Relaxed structures: amorphous SiO2/HfO2 with an oxide layer of 75% Al and 25% In

Each slab has the added oxide between SiO2 below and HfO2 above. Learned potentials melted, quenched and relaxed it. DFT then relaxed only its middle, for up to 12 steps.

A slab (Al6Hf24In2O108Si24), relaxed in r2SCAN:
164
Lattice="10.5 0 0 0 10.5 0 0 0 29" pbc="T T F"
O 0.076 7.246 5.281
O 2.615 6.814 5.457
O 7.717 6.801 5.81
O 5.443 2.107 5.948
O 3.907 4.44 5.862
O 1.752 9.341 5.923
O 6.523 4.466 5.999
Si 1.427 7.761 6.033
O 3.986 0.092 6.107
O 5.176 6.732 6.099
Si 9.23 7.217 6.21
Si 3.738 6.014 6.29
O 6.92 10.473 6.293
Si 5.208 3.607 6.425
O 9.103 8.836 6.396
Si 5.449 0.635 6.627
Si 6.545 5.991 6.566
Si 2.524 10.424 6.855
O 1.488 1.186 7.081
Si 8.323 10.082 7.064
O 9.348 0.839 7.266
O 10.342 3.313 7.295
O 9.539 5.99 7.254
O 1.266 7.563 7.649
Si 0.108 1.765 7.775
O 3.376 6.123 7.875
O 5.057 3.62 8.041
Si 10.142 4.735 8.075
O 5.37 0.556 8.246
O 6.45 5.825 8.217
O 2.964 9.984 8.374
O 7.96 9.428 8.49
Si 2.001 6.512 8.646
O 1.083 5.178 8.686
Si 5.653 4.68 9.104
O 9.106 4.451 9.234
Si 4.172 0.146 9.252
O 0.224 1.78 9.384
O 4.714 9.237 9.882
O 2.237 7.288 10.011
O 6.767 3.908 10.057
Si 8.155 9.68 10.079
O 8.424 0.763 10.188
O 4.636 5.321 10.23
O 3.784 1.142 10.441
Si 8.289 4.096 10.547
Si 9.755 1.53 10.653
O 9.478 8.951 10.751
O 6.971 9.322 11.095
O 9.121 2.879 11.282
Si 5.403 8.959 11.294
Si 1.779 7.116 11.538
O 8.462 5.287 11.617
O 0.534 6.097 11.562
O 0.115 0.59 11.676
Si 4.604 6.004 11.729
O 5.389 7.412 11.707
Si 10.399 9.504 11.973
Si 4.11 0.982 12.062
O 1.229 8.57 12.112
O 3.074 6.425 12.247
O 5.448 1.828 12.344
O 4.593 9.902 12.348
Si 9.721 5.818 12.46
O 5.311 5.035 12.792
O 2.821 1.384 12.913
O 9.213 7.222 13.032
O 9.642 9.651 13.511
O 10.249 4.738 13.58
In 6.224 1.706 14.174
Al 1.796 1.893 14.23
O 0.068 2.01 14.2
O 7.487 4.471 14.315
Si 5.887 4.761 14.306
Si 9.212 8.177 14.333
O 8.206 1.937 14.376
Al 9.043 3.573 14.484
Al 9.477 0.737 14.65
O 5.157 3.407 14.884
O 2.229 3.508 14.864
Al 1.02 4.761 15.023
O 7.773 8.235 14.976
O 5.377 5.986 15.225
O 10.375 7.703 15.271
O 1.971 6.151 15.638
O 2.38 1.042 15.659
O 5.333 0.94 15.813
O 9.942 4.328 15.928
Hf 3.777 2.334 16.127
Hf 3.926 7.065 16.104
O 9.298 10.437 16.126
O 5.429 8.327 16.41
Al 1.036 7.629 16.521
Al 7.101 7.78 16.495
O 2.573 8.58 16.551
O 7.878 6.482 17.491
In 5.748 10.305 17.539
O 3.475 3.626 17.613
Hf 9.364 5.035 17.787
O 0.372 8.869 17.75
O 3.856 1.127 17.858
O 0.662 6.384 17.863
O 3.734 6.369 17.923
O 7.45 8.896 17.903
O 7.479 0.972 18.01
O 0.63 0.878 18.065
Hf 2.332 10.124 18.054
Hf 9.257 10.349 18.095
O 0.471 3.867 18.416
O 8.313 3.679 18.543
Hf 2.225 4.901 18.5
O 4.322 9.284 18.656
O 5.695 3.477 19.406
Hf 7.698 7.478 19.416
Hf 7.291 2.285 19.519
Hf 4.095 2.372 19.518
Hf 0.439 7.71 19.504
Hf 0.7 2.206 19.558
Hf 3.94 7.607 19.551
O 2.129 8.788 19.594
O 9.243 8.852 19.704
O 9.285 6.206 19.816
O 9.322 1.258 19.911
O 5.819 6.857 19.89
O 2.312 0.968 19.967
O 5.676 0.99 20.031
O 2.409 3.544 19.951
O 2.237 6.289 20.019
O 0.528 2.222 21.646
O 4.019 2.221 21.645
O 7.525 2.217 21.643
O 0.532 7.469 21.627
O 4.015 7.47 21.628
O 7.525 7.463 21.625
O 0.527 4.94 21.838
O 4.027 4.941 21.839
O 7.526 4.935 21.829
O 0.53 10.194 21.828
O 4.025 10.194 21.829
O 7.527 10.19 21.822
Hf 2.277 0.813 22.126
Hf 5.777 0.807 22.121
Hf 9.278 0.807 22.122
Hf 2.276 6.057 22.117
Hf 5.777 6.051 22.112
Hf 9.277 6.051 22.112
Hf 0.527 3.47 23.233
Hf 4.026 3.471 23.232
Hf 7.527 3.468 23.229
Hf 0.529 8.717 23.213
Hf 4.025 8.719 23.214
Hf 7.527 8.716 23.208
O 2.276 2.175 23.608
O 5.777 2.172 23.599
O 9.276 2.17 23.601
O 2.275 7.424 23.592
O 5.775 7.423 23.579
O 9.278 7.42 23.58
O 2.277 9.867 23.645
O 5.779 9.863 23.64
O 9.275 9.86 23.638
O 2.277 4.619 23.651
O 5.78 4.617 23.651
O 9.273 4.615 23.65

A slab (Al6Hf24In2O108Si24), relaxed in r2SCAN:
164
Lattice="10.5 0 0 0 10.5 0 0 0 29" pbc="T T F"
O 3.533 9.895 5.401
O 1.272 0.677 5.49
O 3.287 2.171 5.457
O 9.991 2.781 5.844
O 3.229 7.18 5.751
Si 2.821 0.724 6.004
O 2.45 4.68 5.968
O 5.011 3.895 6.145
O 9.232 0.253 6.193
Si 0.002 1.269 6.251
O 7.404 2.807 6.301
Si 3.462 3.5 6.364
Si 3.416 8.642 6.432
Si 2.376 6.126 6.662
Si 8.826 3.444 6.772
O 0.836 6.633 6.824
O 8.62 5.064 6.871
Si 6.089 3.212 7.148
O 1.993 8.897 7.228
O 7.237 9.408 7.319
O 4.726 8.61 7.365
Si 8.752 9.887 7.493
O 3.221 0.674 7.611
O 6.768 6.92 7.565
O 9.786 8.64 7.665
O 0.48 1.343 7.811
Si 0.744 7.982 7.754
O 5.498 1.942 7.971
O 3.233 3.182 7.963
Si 7.53 5.58 7.987
Si 6.188 8.374 7.983
O 6.457 4.384 8.2
O 3.021 6.167 8.177
O 9.069 2.975 8.314
Si 3.953 1.817 8.512
O 8.807 0.345 8.812
Si 9.789 1.639 8.871
O 8.412 5.949 9.3
O 0.93 7.893 9.346
O 6.085 8.721 9.53
Si 2.769 5.388 9.75
O 1.606 4.226 10.032
O 3.936 1.52 10.067
O 3.409 8.718 10.134
O 10.454 2.064 10.268
O 4.244 4.934 10.305
Si 1.982 8.038 10.539
Si 4.955 8.645 10.661
Si 0.402 3.498 10.921
O 6.809 4.912 10.95
Si 8.349 5.489 10.856
O 2.335 6.499 10.868
O 9.588 4.435 11.078
Si 5.373 5.563 11.312
O 5.244 7.201 11.326
Si 4.18 0.863 11.521
O 5.092 10.014 11.532
O 1.282 8.859 11.75
O 8.443 6.643 11.942
O 2.734 0.483 12.088
O 4.91 1.971 12.448
O 0.902 2.97 12.409
O 7.68 9.402 12.377
O 5.224 5.269 12.898
Si 1.924 9.842 12.879
Al 8.016 7.87 13.055
O 9.162 1.785 13.25
In 7.603 0.507 13.464
Si 0.217 1.943 13.476
O 0.823 0.339 13.67
O 2.685 8.913 13.928
Si 4.908 2.045 14.086
O 6.393 7.496 14.062
Si 5.527 6.095 14.24
O 9.121 7.934 14.392
O 6.492 1.953 14.537
O 4.141 0.746 14.62
O 4.228 3.325 14.754
O 0.574 2.425 15.02
O 4.144 6.362 15.017
O 6.311 5.09 15.294
O 9.334 5.132 15.47
O 7.124 10.127 15.468
Hf 2.839 7.792 15.613
Al 6.319 8.562 15.599
Hf 10.038 7.067 15.806
In 0.645 0.189 15.922
O 0.943 8.64 15.923
Al 10.191 3.639 15.967
O 1.497 6.177 15.998
O 4.598 8.922 16.031
Al 4.961 4.082 16.09
Al 4.136 0.125 16.206
O 8.608 2.862 16.215
Al 7.698 4.432 16.311
Hf 7.316 1.334 16.614
O 7.025 7.439 16.684
O 2.525 0.324 16.941
O 9.428 0.485 16.988
O 6.259 3.364 17.055
O 5.221 0.852 17.37
O 0.502 4.107 17.488
O 3.863 4.381 17.45
O 3.069 7.364 17.678
O 9.481 7.595 17.652
Hf 2.149 5.479 17.815
O 8.227 5.022 17.87
O 7.482 0.701 18.517
Hf 7.511 7.31 18.542
O 0.716 1.713 18.773
Hf 2.288 0.653 18.949
Hf 9.53 0.638 19.041
O 5.914 6.064 19.021
O 6.083 8.755 18.98
Hf 9.665 4.399 19.08
Hf 5.069 4.174 19.172
O 0.797 5.997 19.202
Hf 4.437 7.656 19.184
O 0.827 9.651 19.163
Hf 5.649 0.722 19.344
Hf 10.472 7.879 19.364
O 3.515 2.158 19.593
O 3.605 9.551 19.647
O 6.075 2.578 19.686
O 8.943 2.565 19.673
O 3.48 5.744 19.662
O 8.793 9.155 19.68
O 8.821 6.195 19.822
O 4.738 0.676 21.312
O 9.989 0.667 21.327
O 4.739 4.174 21.313
O 9.991 4.168 21.329
O 4.74 7.675 21.309
O 9.991 7.67 21.33
O 2.211 0.67 21.508
O 7.463 0.68 21.519
O 2.213 4.174 21.511
O 7.465 4.176 21.518
O 2.211 7.673 21.506
O 7.467 7.678 21.518
Hf 3.33 2.423 21.794
Hf 8.581 2.426 21.814
Hf 3.329 5.925 21.794
Hf 8.582 5.926 21.814
Hf 3.329 9.423 21.791
Hf 8.581 9.429 21.812
Hf 0.749 0.669 22.907
Hf 5.99 0.678 22.901
Hf 0.75 4.17 22.908
Hf 5.991 4.177 22.901
Hf 0.749 7.671 22.908
Hf 5.991 7.678 22.898
O 1.901 2.42 23.326
O 4.7 2.43 23.269
O 7.141 2.43 23.336
O 9.959 2.42 23.282
O 1.897 5.925 23.326
O 4.699 5.93 23.268
O 7.139 5.928 23.331
O 9.954 5.919 23.287
O 1.898 9.418 23.326
O 4.699 9.428 23.265
O 7.139 9.429 23.332
O 9.954 9.427 23.285

A slab (Al6Hf24In2O108Si24), relaxed in r2SCAN:
164
Lattice="10.5 0 0 0 10.5 0 0 0 28" pbc="T T F"
O 6.418 1.572 5.002
O 6.151 4.342 5.028
O 4.098 6.416 5.003
O 1.29 6.825 5.047
O 9.166 7.465 5.147
O 8.534 3.008 5.175
O 7.341 9.453 5.309
O 0.769 2.7 5.574
Si 6.956 3.012 5.571
O 10.021 4.987 5.637
Si 5.498 5.743 5.635
O 6.619 6.899 5.579
O 4.811 10.078 5.567
Si 2.75 7.057 5.742
Si 6.309 0.128 5.761
Si 10.364 6.546 5.777
Si 7.791 7.989 5.862
O 2.642 0.963 6.032
Si 9.867 3.431 5.982
O 2.774 8.665 5.973
Si 3.431 10.082 6.396
Si 2.055 2.389 6.53
O 3.116 3.634 6.551
O 5.06 5.32 7.142
O 2.64 6.227 7.136
O 6.863 2.955 7.205
O 6.517 0.387 7.346
O 10.346 6.828 7.389
Si 3.524 4.917 7.495
O 8.091 8.083 7.47
O 9.66 3.035 7.557
O 3.594 10.123 8.002
O 1.585 2.335 8.088
Si 6.589 1.735 8.232
Si 9.029 7.041 8.309
O 8.13 5.674 8.483
Si 0.172 2.766 8.789
O 5.083 1.701 8.915
O 3.469 4.551 9.052
Si 4.274 0.325 9.328
O 7.722 1.946 9.328
O 10.203 1.348 9.737
O 9.607 7.535 9.726
O 0.307 3.912 9.846
Si 7.33 5.687 9.938
O 5.94 4.899 9.973
O 2.989 0.658 10.304
Si 4.347 4.955 10.333
O 5.323 10.027 10.31
Si 8.624 1.39 10.538
O 7.205 7.257 10.494
Al 1.196 0.692 10.747
O 3.875 6.372 10.938
O 7.914 0.001 10.956
O 8.544 5.425 11.061
Si 8.773 7.101 11.068
O 0.651 9.656 11.172
O 4.071 3.813 11.482
Si 6.384 10.299 11.566
O 8.766 2.401 11.756
O 1.468 1.959 11.91
In 0.018 3.604 11.855
O 1.553 7.29 11.959
O 5.87 1.261 12.233
In 3.549 1.414 12.28
Si 3.087 6.902 12.299
O 9.479 7.859 12.267
Si 0.51 8.516 12.299
O 6.465 9.191 12.688
O 3.828 8.097 12.996
Si 4.122 4.292 13.072
O 10.441 5.034 13.17
O 5.717 4.519 13.345
O 3.169 5.556 13.272
O 0.706 9.143 13.746
Hf 6.997 2.238 13.816
O 3.674 2.939 13.805
O 3.752 0.142 13.928
O 7.398 6.655 13.979
O 8.353 1.065 14.211
Al 6.884 8.362 14.154
O 7.958 4.074 14.342
Si 6.788 5.237 14.413
Al 3.912 8.912 14.546
Hf 9.862 5.15 15.04
O 8.211 9.139 15.046
O 5.472 8.276 15.245
Al 0.987 8.554 15.339
Hf 3.561 1.552 15.434
O 5.839 1.8 15.375
O 1.605 1.436 15.542
O 10.355 7.124 15.499
O 0.702 3.87 15.596
Al 8.765 0.29 15.744
O 2.648 8.48 15.662
O 6.07 5.281 15.828
Al 9.036 8.113 16.187
O 9.56 1.863 16.349
Si 0.598 2.429 16.303
O 10.279 9.447 16.557
O 4.035 0.118 16.654
O 8.907 5.122 16.778
O 3.895 2.833 17.047
O 7.795 0.391 17.204
O 4.16 5.982 17.212
O 7.809 7.519 17.207
Hf 5.758 7.389 17.255
Hf 5.899 0.82 17.414
Hf 5.502 4.25 17.554
O 5.667 9.301 17.804
O 0.832 2.494 17.891
O 6.846 2.714 17.996
Hf 8.895 2.321 18.409
O 6.584 5.73 18.419
O 1.967 8.09 18.445
Hf 8.589 5.982 18.544
Hf 3.612 9.561 18.517
O 1.952 0.213 18.592
Hf 0.38 9.475 18.626
Hf 2.675 2.786 18.748
Hf 2.878 6.254 18.703
O 1.89 4.575 18.752
O 9.823 7.663 19.031
O 9.76 0.647 19.122
O 4.604 0.828 19.096
O 9.38 4.139 19.12
O 4.46 7.653 19.094
O 4.364 4.151 19.176
O 3.21 2.465 20.753
O 8.46 2.465 20.756
O 3.21 5.967 20.753
O 8.46 5.966 20.756
O 3.211 9.465 20.753
O 8.46 9.463 20.755
O 5.738 9.465 20.95
O 0.488 2.462 20.956
O 5.739 2.464 20.951
O 0.488 5.962 20.954
O 5.739 5.963 20.95
O 0.489 9.463 20.953
Hf 4.628 0.716 21.238
Hf 9.877 0.711 21.24
Hf 4.627 4.215 21.236
Hf 9.876 4.212 21.241
Hf 4.626 7.714 21.236
Hf 9.876 7.712 21.241
Hf 1.964 2.462 22.34
Hf 7.213 2.463 22.341
Hf 1.964 5.961 22.34
Hf 7.213 5.963 22.341
Hf 1.965 9.461 22.34
Hf 7.212 9.463 22.34
O 3.261 0.714 22.71
O 8.509 0.713 22.713
O 3.259 4.214 22.709
O 8.509 4.215 22.714
O 3.26 7.714 22.712
O 8.509 7.714 22.715
O 0.819 0.711 22.766
O 6.068 0.715 22.762
O 0.818 4.212 22.768
O 6.068 4.215 22.764
O 0.82 7.712 22.765
O 6.068 7.715 22.762

A slab (Al6Hf24In2O108Si24), relaxed in r2SCAN:
164
Lattice="10.5 0 0 0 10.5 0 0 0 28" pbc="T T F"
O 2.559 4.74 5.005
O 4.433 6.752 5.019
O 5.259 4.156 5.075
O 10.474 4.151 5.342
Si 4.066 5.213 5.453
O 2.59 8.597 5.452
O 5.133 9.379 5.515
O 5.955 1.586 5.56
O 10.284 9.016 5.73
O 7.864 3.404 5.753
Si 6.244 3.152 5.939
Si 4.122 8.143 5.858
Si 1.242 4.993 5.957
O 0.971 6.608 5.988
O 7.634 10.082 6.016
Si 6.064 0.06 6.173
Si 1.165 8.214 6.159
Si 9.262 3.897 6.417
Si 8.955 9.348 6.655
O 3.843 5.244 7.052
O 9.126 5.378 7.059
O 8.441 7.936 7.229
O 5.896 3.523 7.485
O 1.379 4.453 7.508
O 4.256 7.725 7.456
O 9.848 2.943 7.631
O 5.434 0.229 7.673
O 1.408 8.662 7.692
O 6.817 6.023 7.833
Si 8.358 6.497 7.909
O 9.446 10.3 7.869
Si 3.867 6.323 8.246
O 2.863 0.734 8.384
Si 6.134 4.733 8.546
Si 0.545 3.571 8.606
Si 4.282 10.496 8.814
O 2.535 6.711 9.033
Si 9.382 0.881 9.075
Si 2.229 8.312 9.056
O 0.682 1.957 9.184
O 4.867 5.512 9.25
O 8.109 1.823 9.263
O 9.176 6.637 9.334
O 3.668 9.078 9.301
O 7.514 4.378 9.421
Si 2.158 1.407 9.69
O 10.395 4.364 9.809
O 3.076 2.712 9.977
O 5.751 2.997 9.978
O 4.77 0.693 10.187
Si 7.383 2.985 10.241
O 1.364 8.649 10.345
O 9.647 0.098 10.42
Si 4.513 2.245 10.649
Si 9.89 5.784 10.552
O 1.958 0.521 11.004
O 0.726 6.232 11.309
O 7.766 2.852 11.741
O 8.756 5.641 11.74
Si 1.637 9.533 11.669
Si 9.497 0.009 12.056
O 4.44 2.482 12.187
O 8.074 9.876 12.409
O 5.878 8.315 12.462
O 0.241 9.568 12.484
O 1.322 3.684 12.593
O 9.833 1.454 12.69
O 2.738 9.104 12.738
Al 1.145 5.401 12.818
Si 8.806 6.075 13.345
In 4.181 7.683 13.34
Si 7.174 8.804 13.293
Al 0.743 2.306 13.411
Al 3.584 2.065 13.585
O 2.726 5.92 13.558
O 8.13 7.519 13.623
In 8.479 2.951 13.683
O 2.05 1.186 13.756
O 5.183 5.551 13.939
O 10.298 5.872 13.851
O 7.835 4.977 14.157
O 4.593 1.141 14.589
Si 3.731 5.076 14.559
O 6.743 9.574 14.646
O 3.496 3.469 14.667
O 10.328 2.831 14.796
O 7.288 1.982 14.947
Al 6.175 0.655 15.046
Hf 2.123 9.955 15.054
Al 6.391 5.225 15.219
O 3.648 8.446 15.182
O 0.775 8.582 15.335
O 3.903 5.55 16.076
O 5.93 3.854 16.319
O 0.913 0.571 16.376
O 6.29 6.44 16.511
O 3.235 0.421 16.55
Hf 3.945 2.325 16.599
O 8.907 3.827 16.745
O 5.812 1.079 16.794
Hf 0.097 2.471 16.8
O 8.93 1.236 16.901
O 2.097 3.035 16.937
O 1.78 6.17 16.935
O 8.987 6.821 16.959
Hf 3.693 7.424 16.962
Hf 0.389 7.623 17.045
Hf 7.389 2.526 17.134
Al 7.388 7.511 17.421
O 2.287 8.648 17.623
O 5.074 8.562 17.81
O 7.53 9.207 17.848
Hf 1.913 0.036 18.18
O 4.1 3.66 18.232
Hf 2.147 4.742 18.28
Hf 5.604 5.03 18.252
Hf 9.108 5.146 18.339
O 0.012 9.177 18.257
O 0.279 3.916 18.371
Hf 5.594 10.319 18.394
Hf 9.045 10.441 18.399
O 7.236 3.909 18.633
O 3.858 6.221 18.728
O 3.824 0.908 18.809
O 0.297 1.23 18.798
O 7.252 6.46 18.848
O 7.256 1.137 18.854
O 0.204 6.394 18.874
O 2.041 5.18 20.461
O 5.542 5.18 20.461
O 9.043 5.18 20.46
O 2.042 10.429 20.463
O 5.541 10.43 20.463
O 9.044 10.429 20.463
O 2.042 2.455 20.655
O 5.542 2.455 20.657
O 9.039 2.455 20.655
O 2.041 7.707 20.653
O 5.542 7.706 20.656
O 9.041 7.706 20.655
Hf 0.29 1.34 20.945
Hf 3.791 1.34 20.946
Hf 7.291 1.341 20.946
Hf 0.291 6.59 20.943
Hf 3.791 6.591 20.943
Hf 7.291 6.591 20.944
Hf 2.042 3.926 22.044
Hf 5.542 3.927 22.044
Hf 9.041 3.927 22.044
Hf 2.042 9.176 22.045
Hf 5.542 9.177 22.046
Hf 9.043 9.176 22.046
O 0.29 5.221 22.418
O 3.79 5.22 22.418
O 7.293 5.22 22.417
O 0.292 10.471 22.42
O 3.791 10.47 22.421
O 7.291 10.469 22.42
O 0.291 2.779 22.467
O 3.792 2.779 22.47
O 7.291 2.778 22.473
O 0.292 8.028 22.469
O 3.791 8.028 22.47
O 7.292 8.028 22.471

A slab (Al6Hf24In2O108Si24), relaxed in r2SCAN:
164
Lattice="10.5 0 0 0 10.5 0 0 0 28" pbc="T T F"
O 8.712 0.802 5.076
O 3.571 0.845 5.243
O 0.924 1.578 5.191
O 3.072 6.178 5.232
O 9.361 3.34 5.318
O 2.744 3.464 5.332
O 8.337 8.736 5.517
O 6.132 10.405 5.474
O 0.664 5.128 5.639
Si 9.87 1.815 5.655
O 8.807 6.131 5.727
O 4.128 8.732 5.702
Si 2.43 1.911 5.76
Si 7.721 10.218 5.819
Si 2.249 4.91 5.88
Si 4.583 10.281 6.001
Si 9.651 4.77 6.062
Si 3.612 7.319 6.288
Si 8.448 7.494 6.558
O 4.711 6.505 7.166
O 9.931 1.533 7.259
O 7.008 7.413 7.252
O 2.352 7.602 7.298
O 2.51 1.845 7.387
O 7.852 10.403 7.432
O 2.392 4.998 7.505
O 4.439 0.126 7.604
O 9.295 4.494 7.634
O 9.434 7.773 7.836
O 7.606 2.42 7.928
O 6.715 4.896 8.016
Si 6.062 6.389 8.026
Si 8.604 1.15 8.113
Si 2.115 6.365 8.336
Si 3.667 1.329 8.405
Si 7.96 3.932 8.387
O 4.771 2.489 8.782
O 0.654 6.559 8.953
Si 10.282 7.874 9.188
O 0.727 9.207 9.304
O 5.738 6.831 9.549
O 2.904 0.482 9.56
O 8.963 0.917 9.65
O 2.803 5.903 9.77
O 8.395 4.008 9.936
O 0.605 4.084 10.025
Si 1.718 10.134 10.235
Si 4.611 3.168 10.288
O 3.023 3.367 10.344
Si 2.064 4.632 10.545
O 9.437 7.656 10.564
O 5.411 4.525 10.685
Si 9.726 3.989 10.866
O 0.783 0.726 10.96
Si 5.848 6.077 10.987
Si 9.72 1.05 11.073
O 2.371 9.152 11.345
O 4.965 2.019 11.35
O 7.392 6.183 11.427
O 9.609 2.565 11.66
Si 8.87 6.682 11.75
O 9.719 5.285 11.856
O 9.063 10.415 12.024
O 1.931 4.908 12.104
O 5.064 6.773 12.233
O 6.472 8.996 12.306
Si 5.068 1.786 12.945
Si 2.477 8.893 12.934
Al 7.476 10.275 12.864
O 6.506 1.138 13.173
O 9.045 7.439 13.191
Si 5.46 8.092 13.178
O 1.6 7.588 13.344
O 3.989 8.798 13.449
O 3.78 1.153 13.652
O 5.265 3.258 13.706
Hf 1.505 5.654 13.835
In 10.146 9.276 13.787
O 1.625 10.046 13.764
O 7.879 4.905 14.4
O 8.391 10.268 14.384
O 6.119 7.888 14.637
Al 6.743 3.692 14.724
O 2.861 4.82 14.862
O 10.454 5.458 14.97
Al 4.117 3.714 15.051
Hf 8.749 6.473 15.169
Hf 2.661 0.651 15.351
O 9.966 8.301 15.566
O 1.13 1.696 15.736
O 7.138 2.27 15.748
O 5.528 4.591 15.673
Al 8.112 0.757 15.752
O 3.876 2.287 16.091
In 5.836 8.522 16.646
O 1.863 9.706 16.685
O 7.175 6.707 16.764
O 4.315 10.343 16.783
O 6.939 10.381 16.781
O 9.44 0.545 16.925
O 9.611 6.419 17.133
O 4.471 6.965 17.117
Hf 5.566 1.493 17.235
O 9.91 3.418 17.21
Al 0.324 1.798 17.345
Hf 0.527 8.308 17.302
O 1.539 6.599 17.418
Al 0.343 5.066 17.54
Hf 5.651 5.334 17.487
O 5.184 3.387 17.87
O 1.833 4.195 17.92
O 1.911 1.487 18.311
Hf 3.024 10.199 18.521
O 7.231 1.683 18.557
Hf 3.248 3.147 18.592
Hf 8.291 6.867 18.577
Hf 3.146 7.012 18.642
O 7.19 8.602 18.556
Hf 8.284 10.364 18.57
Hf 8.526 3.308 18.673
O 7.288 4.999 18.663
O 9.679 8.639 18.854
O 4.426 1.311 19.002
O 1.835 8.616 18.958
O 9.769 1.61 19.108
O 9.847 5.075 19.139
O 4.22 5.233 19.071
O 4.364 8.644 19.078
O 3.276 3.325 20.712
O 8.53 3.344 20.711
O 3.281 6.815 20.718
O 8.533 6.843 20.71
O 3.275 10.338 20.721
O 8.527 10.332 20.719
O 0.552 3.337 20.913
O 5.804 3.334 20.899
O 0.56 6.838 20.91
O 5.806 6.831 20.901
O 0.554 10.334 20.926
O 5.8 10.336 20.915
Hf 4.684 1.586 21.201
Hf 9.941 1.587 21.204
Hf 4.685 5.081 21.195
Hf 9.94 5.089 21.197
Hf 4.692 8.58 21.199
Hf 9.94 8.584 21.208
Hf 2.024 3.333 22.3
Hf 7.269 3.339 22.292
Hf 2.024 6.829 22.302
Hf 7.274 6.834 22.292
Hf 2.025 10.332 22.309
Hf 7.272 10.336 22.3
O 0.873 1.587 22.734
O 3.314 1.586 22.677
O 6.122 1.592 22.724
O 8.56 1.593 22.666
O 0.871 5.087 22.73
O 3.314 5.072 22.672
O 6.119 5.085 22.721
O 8.561 5.093 22.662
O 0.876 8.579 22.739
O 3.316 8.576 22.666
O 6.125 8.582 22.723
O 8.564 8.585 22.675

A slab (Al6Hf24In2O108Si24), relaxed in r2SCAN:
164
Lattice="10.5 0 0 0 10.5 0 0 0 29" pbc="T T F"
O 4.519 5.859 5.338
O 4.384 8.617 5.439
O 6.736 7.377 5.477
O 4.951 3.143 5.672
O 8.844 5.83 5.815
O 5.227 0.574 5.874
Si 5.155 7.275 5.861
O 8.979 3.137 6.014
O 2.621 10.382 6.127
O 0.638 4.596 6.271
Si 4.517 4.554 6.329
Si 4.161 9.939 6.346
Si 8.043 7.101 6.412
O 8.569 0.456 6.52
Si 9.541 4.578 6.53
O 9.036 8.365 6.473
O 1.422 2.11 6.582
Si 5.426 1.963 6.689
Si 8.461 1.982 7.036
O 3.075 4.313 7.022
Si 1.624 3.633 7.136
Si 1.598 0.597 7.162
O 6.899 2.22 7.255
Si 9.264 9.726 7.31
O 5.689 4.797 7.436
O 0.322 10.137 7.355
O 5.017 7.252 7.487
O 7.51 6.721 7.909
O 4.508 1.939 8.043
O 4.37 9.854 7.985
O 9.303 4.631 8.164
Si 6.006 6.187 8.208
O 9.339 2.092 8.417
O 2.257 0.732 8.641
O 1.1 3.578 8.689
Si 3.866 0.668 8.827
O 8.564 9.489 8.777
Si 10.008 3.449 9.049
O 5.796 6.096 9.802
O 4.374 0.66 10.328
Si 8.585 9.047 10.332
O 7.67 7.746 10.553
O 9.825 3.614 10.659
O 0.086 6.161 10.783
O 10.093 8.686 10.817
Si 6.795 6.482 11.036
O 1.829 4.288 11.315
O 8.111 10.242 11.312
Si 0.304 4.723 11.434
O 6.35 2.067 11.536
O 7.662 5.207 11.467
Si 4.843 1.534 11.623
O 3.882 2.841 11.745
Si 0.023 7.467 11.767
In 7.763 3.34 12.162
O 5.905 7.012 12.297
Si 2.488 3.26 12.372
O 1.475 7.663 12.409
O 1.422 2.065 12.626
Si 8.378 0.176 12.86
O 4.496 0.579 12.864
O 8.898 1.774 12.905
O 9.378 7.062 12.903
O 10.412 4.719 13.022
O 9.765 10.076 13.499
O 2.741 4.124 13.743
O 7.096 10.299 13.752
Si 9.422 5.744 13.859
Si 5.616 7.163 13.861
In 2.531 8.272 13.944
Hf 0.379 1.158 14.001
Al 5.405 10.263 14.032
O 4.679 8.542 14.069
O 8.224 4.623 14.194
O 4.606 5.942 14.247
O 1.941 10.103 14.591
Si 3.306 5.195 14.779
O 6.905 7.234 14.811
O 2.219 6.408 15.122
O 1.744 1.979 15.319
O 9.831 6.323 15.333
O 9.465 2.029 15.479
O 6.782 2.448 15.496
Al 8.182 3.4 15.519
O 4.828 0.46 15.602
Hf 2.872 0.465 16.178
O 3.501 4.257 16.154
Al 0.81 6.085 16.305
Al 1.985 3.261 16.466
Hf 7.481 6.393 16.53
Al 6.093 1.322 16.613
O 0.783 4.41 16.61
O 5.964 5.273 16.589
O 7.742 0.216 16.743
Si 9.208 0.958 16.7
O 10.447 10.427 16.711
O 8.448 4.444 16.95
Al 4.844 4.313 17.412
O 2.509 9.604 17.473
O 2.53 2.029 17.638
O 1.33 7.064 17.715
O 8.684 7.619 17.664
O 5.5 2.713 17.811
O 6.115 7.727 17.796
O 9.141 1.935 18.043
O 5.63 0.243 18.116
Hf 0.744 9.252 18.271
Hf 7.241 9.388 18.366
O 4.311 5.38 18.727
Hf 8.798 4.022 18.891
O 9.255 9.566 18.962
O 2.047 4.322 19.256
O 10.113 5.416 19.307
O 7.485 5.587 19.253
O 0.879 0.408 19.432
Hf 2.152 6.266 19.455
Hf 5.579 6.725 19.472
Hf 5.789 1.667 19.577
Hf 2 2.342 19.552
Hf 9.081 7.077 19.557
Hf 9.347 0.916 19.817
O 7.35 0.302 19.885
O 7.441 2.862 20.045
O 3.78 7.572 20.012
O 0.512 7.892 19.994
O 3.926 2.4 20.141
O 0 2.746 20.106
O 7.248 8.059 20.091
O 2.089 1.469 21.747
O 5.581 1.467 21.749
O 9.076 1.467 21.749
O 2.085 6.725 21.722
O 5.579 6.72 21.727
O 9.077 6.722 21.723
O 2.085 3.995 21.932
O 5.581 3.993 21.943
O 9.082 3.992 21.938
O 5.59 9.25 21.924
O 2.088 9.252 21.921
O 9.085 9.25 21.922
Hf 0.334 2.881 22.23
Hf 3.833 2.878 22.235
Hf 7.33 2.879 22.236
Hf 0.336 8.135 22.201
Hf 3.837 8.133 22.202
Hf 7.336 8.132 22.205
Hf 2.088 0.211 23.325
Hf 5.588 0.211 23.328
Hf 9.086 0.211 23.326
Hf 2.085 5.473 23.311
Hf 5.581 5.473 23.319
Hf 9.083 5.473 23.314
O 0.335 1.506 23.7
O 3.835 1.505 23.709
O 7.33 1.507 23.71
O 0.335 4.326 23.747
O 0.332 6.765 23.673
O 3.83 6.765 23.68
O 7.33 6.766 23.681
O 0.337 9.563 23.739
O 3.839 9.561 23.739
O 7.34 9.562 23.744
O 3.83 4.323 23.755
O 7.333 4.326 23.753
